Relaxed structures: Pa-3 PtAs2(100) on Fm-3m KF(100)

2 cells of PtAs2(100) on 5 of KF(100), with [01-1] along [01-3]; the film is strained by −1.6% and −1.6% in the plane and +1.1% along its normal. The learned potential PET-MAD placed the film on the substrate, for up to three pairs of terminations. DFT then relaxed up to 6 Å on each side of the interface, with the rest of the substrate held and the rest of the film rigid, and the same atoms of each slab alone.

The interface (64 As, 35 F, 35 K and 32 Pt atoms), relaxed in r2SCAN+rVV10:
166
Lattice="3.7311 7.4622 0 -7.4622 3.7311 0 0 0 56" pbc="T T F"
K 0 0 7.24
K -3.731 3.731 7.24
K 0 3.731 7.24
K -3.731 7.462 7.24
K 0 7.462 7.24
F -1.866 1.864 7.262
F -5.597 5.595 7.262
F -1.866 5.595 7.262
F 1.865 5.595 7.262
F -1.866 9.326 7.262
F 0.004 0.005 9.873
K -1.857 1.873 9.886
F -3.728 3.736 9.873
F 0.004 3.737 9.873
K -5.588 5.604 9.886
K -1.857 5.604 9.886
K 1.875 5.604 9.886
F -3.728 7.468 9.873
F 0.004 7.468 9.873
K -1.857 9.335 9.886
K 0 0 12.53
F -1.866 1.866 12.53
K -3.731 3.731 12.53
K 0 3.731 12.53
F -5.597 5.597 12.53
F -1.866 5.597 12.53
F 1.866 5.597 12.53
K -3.731 7.462 12.53
K 0 7.462 12.53
F -1.866 9.328 12.53
F 0 0 15.168
K -1.866 1.866 15.168
F -3.731 3.731 15.168
F 0 3.731 15.168
K -5.597 5.597 15.168
K -1.866 5.597 15.168
K 1.866 5.597 15.168
F -3.731 7.462 15.168
F 0 7.462 15.168
K -1.866 9.328 15.168
K 0 0 17.806
F -1.866 1.866 17.806
K -3.731 3.731 17.806
K 0 3.731 17.806
F -5.597 5.597 17.806
F -1.866 5.597 17.806
F 1.866 5.597 17.806
K -3.731 7.462 17.806
K 0 7.462 17.806
F -1.866 9.328 17.806
F 0.001 0 20.442
K -1.869 1.874 20.447
K 1.861 5.597 20.448
F -3.73 7.464 20.437
K -1.86 9.328 20.447
F -3.738 3.735 20.461
F 0.005 3.73 20.465
K -5.597 5.6 20.455
K -1.863 5.591 20.451
F 0.001 7.462 20.456
K 0.001 0.007 23.047
F -1.874 1.888 23.044
K -3.727 7.484 23.045
K -3.735 3.738 23.106
K 0.006 3.734 23.116
F -5.599 5.612 23.086
F -1.863 5.593 23.056
F 1.884 5.605 23.066
K 0.004 7.467 23.088
F -1.862 9.32 23.067
As -5.78 3.795 26.157
As -0.191 5.658 26.153
As -3.45 6.12 26.153
As 2.146 7.987 26.167
Pt 0.236 1.864 27.013
Pt -3.524 3.818 27.017
Pt 2.069 5.68 27.017
Pt -1.631 7.46 27.016
As -1.132 3.858 27.485
As -5.285 6.994 27.485
As 0.306 8.868 27.487
As -2.996 9.455 27.488
As -0.372 0.993 29.164
As -4.536 4.15 29.169
As 1.064 6.015 29.165
As -2.238 6.592 29.167
Pt -0.854 4.651 29.861
Pt -4.59 6.534 29.862
Pt 1.007 8.399 29.86
Pt -2.72 10.248 29.864
As 0.508 2.723 30.58
As -2.793 3.295 30.584
As -1.358 8.32 30.582
As -4.66 8.892 30.583
As -6.039 3.646 32.176
As -0.442 5.511 32.176
As -3.74 6.098 32.172
As 1.857 7.964 32.172
Pt 0.065 1.854 32.893
Pt -3.666 3.72 32.894
Pt 1.931 5.586 32.894
Pt -1.8 7.451 32.893
As -1.291 3.793 33.611
As -5.459 6.939 33.611
As 0.138 8.804 33.611
As -3.157 9.39 33.611
As -0.362 0.994 35.204
As -4.527 4.144 35.203
As 1.07 6.01 35.203
As -2.228 6.591 35.204
Pt -0.869 4.653 35.923
Pt -4.601 6.521 35.923
Pt 0.996 8.386 35.923
Pt -2.735 10.25 35.923
As 0.488 2.712 36.64
As -2.808 3.303 36.644
As -1.378 8.309 36.64
As -4.674 8.899 36.644
As -6.039 3.646 38.236
As -0.442 5.511 38.236
As -3.74 6.098 38.232
As 1.857 7.964 38.232
Pt 0.065 1.854 38.953
Pt -3.666 3.72 38.954
Pt 1.931 5.586 38.954
Pt -1.8 7.451 38.953
As -1.291 3.793 39.671
As -5.459 6.939 39.671
As 0.138 8.804 39.671
As -3.157 9.39 39.671
As -0.362 0.994 41.264
As -4.527 4.144 41.263
As 1.07 6.01 41.263
As -2.228 6.591 41.264
Pt -0.869 4.653 41.983
Pt -4.601 6.521 41.983
Pt 0.996 8.386 41.983
Pt -2.735 10.25 41.983
As 0.488 2.712 42.7
As -2.808 3.303 42.704
As -1.378 8.309 42.7
As -4.674 8.899 42.704
As -6.037 3.662 44.297
As -0.44 5.527 44.297
As -3.735 6.086 44.295
As 1.862 7.952 44.295
Pt 0.052 1.851 45.009
Pt -3.682 3.726 45.008
Pt 1.915 5.592 45.008
Pt -1.814 7.448 45.009
As -1.315 3.793 45.694
As -5.479 6.948 45.69
As 0.118 8.814 45.69
As -3.181 9.389 45.694
As -0.353 1.013 47.406
As -4.508 4.156 47.408
As 1.088 6.021 47.408
As -2.219 6.609 47.406
Pt -0.855 4.608 47.91
Pt -4.622 6.576 47.907
Pt 0.975 8.442 47.907
Pt -2.721 10.205 47.91
As 0.557 2.796 48.747
As -2.709 3.276 48.746
As -1.308 8.392 48.747
As -4.575 8.872 48.746

The strained slab of Pa-3 PtAs2(100) alone (64 As and 32 Pt atoms), relaxed in r2SCAN+rVV10:
96
Lattice="3.7311 7.4622 0 -7.4622 3.7311 0 0 0 35.84" pbc="T T F"
As -5.731 3.816 6.623
As -0.133 5.681 6.623
As -3.4 6.155 6.623
As 2.196 8.021 6.622
Pt 0.289 1.887 7.496
Pt -3.474 3.848 7.497
Pt 2.123 5.713 7.497
Pt -1.576 7.484 7.496
As -1.075 3.889 7.973
As -5.23 7.025 7.972
As 0.367 8.89 7.972
As -2.94 9.485 7.973
As -0.3 1.028 9.651
As -4.46 4.18 9.652
As 1.137 6.046 9.652
As -2.165 6.625 9.651
Pt -0.779 4.684 10.346
Pt -4.514 6.566 10.344
Pt 1.082 8.431 10.344
Pt -2.645 10.281 10.346
As 0.584 2.757 11.065
As -2.716 3.328 11.067
As -1.282 8.354 11.065
As -4.582 8.924 11.067
As -5.952 3.682 12.66
As -0.355 5.547 12.66
As -3.653 6.134 12.656
As 1.944 7.999 12.656
Pt 0.152 1.89 13.377
Pt -3.58 3.756 13.379
Pt 2.017 5.621 13.379
Pt -1.714 7.487 13.377
As -1.205 3.829 14.095
As -5.372 6.974 14.095
As 0.224 8.84 14.095
As -3.07 9.426 14.095
As -0.276 1.03 15.688
As -4.44 4.18 15.688
As 1.157 6.045 15.688
As -2.142 6.626 15.688
Pt -0.783 4.689 16.407
Pt -4.514 6.557 16.407
Pt 1.083 8.422 16.407
Pt -2.649 10.286 16.407
As 0.574 2.748 17.124
As -2.722 3.338 17.128
As -1.291 8.345 17.124
As -4.587 8.935 17.128
As -5.952 3.682 18.72
As -0.355 5.547 18.72
As -3.653 6.134 18.716
As 1.944 7.999 18.716
Pt 0.152 1.89 19.437
Pt -3.58 3.756 19.439
Pt 2.017 5.621 19.439
Pt -1.714 7.487 19.437
As -1.205 3.829 20.155
As -5.372 6.974 20.155
As 0.224 8.84 20.155
As -3.07 9.426 20.155
As -0.276 1.03 21.748
As -4.44 4.18 21.748
As 1.157 6.045 21.748
As -2.142 6.626 21.748
Pt -0.783 4.689 22.467
Pt -4.514 6.557 22.467
Pt 1.083 8.422 22.467
Pt -2.649 10.286 22.467
As 0.574 2.748 23.184
As -2.722 3.338 23.188
As -1.291 8.345 23.184
As -4.587 8.935 23.188
As -5.951 3.697 24.781
As -0.354 5.563 24.781
As -3.648 6.122 24.779
As 1.949 7.987 24.779
Pt 0.138 1.887 25.493
Pt -3.595 3.762 25.492
Pt 2.002 5.628 25.492
Pt -1.727 7.483 25.493
As -1.229 3.828 26.178
As -5.392 6.984 26.175
As 0.205 8.85 26.175
As -3.094 9.425 26.178
As -0.267 1.048 27.891
As -4.422 4.191 27.892
As 1.175 6.057 27.892
As -2.132 6.645 27.891
Pt -0.769 4.644 28.394
Pt -4.535 6.612 28.391
Pt 1.061 8.477 28.391
Pt -2.634 10.241 28.394
As 0.644 2.831 29.231
As -2.623 3.311 29.23
As -1.222 8.428 29.231
As -4.488 8.908 29.23
